Relaxed point defects in NiCa2NaCl3 (P4/mmm)

Each is one defect in a periodic cell, named by the atoms that it adds and removes. Nearby atoms may have rearranged, and its site needn't be the most stable one. Unless it was free, the lattice is the bulk crystal's, which may come from another functional.

One Cl vacancy (Ca18Cl26Na9Ni9, net moment 1 μB), relaxed in r2SCAN+rVV10:
62
Lattice="5.5752 0 -11.0037 -5.5752 11.1503 16.5056 22.3006 -5.5752 -22.0074" pbc="T T T"
Cl 25.089 -2.788 -27.514
Cl 22.301 -2.789 -24.834
Ca 22.301 -2.784 -22.143
Cl 19.513 -2.787 -22.029
Ni 22.3 -0.057 -21.954
Cl 16.731 -2.789 -19.284
Cl 19.51 0.002 -19.256
Na 22.3 0.022 -19.264
Cl 22.307 2.779 -19.26
Ca 16.722 -2.781 -16.558
Ca 13.931 0.003 -16.506
Ni 16.725 0.001 -16.495
Ca 19.522 -0.003 -16.505
Cl 19.516 2.788 -16.503
Na 11.15 -0.012 -13.774
Cl 13.938 0 -13.755
Cl 16.724 2.79 -13.753
Cl 19.511 5.578 -13.757
Na 16.725 0.012 -13.735
Ca 8.354 0.003 -11.004
Ni 11.15 -0.001 -11.015
Ca 13.944 -0.003 -11.003
Ca 11.154 2.781 -10.952
Cl 13.941 2.787 -10.985
Ca 16.726 2.806 -11.012
Ni 16.73 5.579 -10.981
Cl 8.366 -0.002 -8.253
Na 11.15 0 -8.253
Na 11.156 5.577 -8.261
Cl 13.945 5.577 -8.253
Na 5.576 -0.022 -8.245
Cl 11.145 2.789 -8.225
Na 16.728 5.561 -8.224
Ni 5.576 0.057 -5.555
Ca 2.8 0.003 -5.504
Cl 8.363 2.787 -5.48
Ca 11.154 2.789 -5.489
Ca 8.356 5.572 -5.501
Ni 11.15 5.575 -5.502
Ca 13.945 5.579 -5.503
Ca 5.575 2.784 -5.366
Cl 2.788 0.013 -2.752
Cl 2.787 5.563 -2.75
Na 5.573 5.59 -2.779
Cl 8.356 5.573 -2.751
Cl 5.574 2.789 -2.676
Na 11.144 5.574 -2.742
Cl 2.786 2.788 0.005
Ca 2.775 5.572 0.002
Ni 5.57 5.571 -0.022
Ca 8.363 5.575 0
Ca 5.575 8.345 0.009
Cl 8.36 8.364 -0.018
Ni -0.001 0.061 0.06
Cl 5.577 8.36 2.75
Cl 2.79 5.572 2.753
Ni 0.001 5.515 5.442
Ca 0 8.363 5.502
Cl 2.784 8.363 5.499
Ca 5.571 8.362 5.489
Cl -0.007 8.371 8.256
Cl -2.788 8.363 11.004
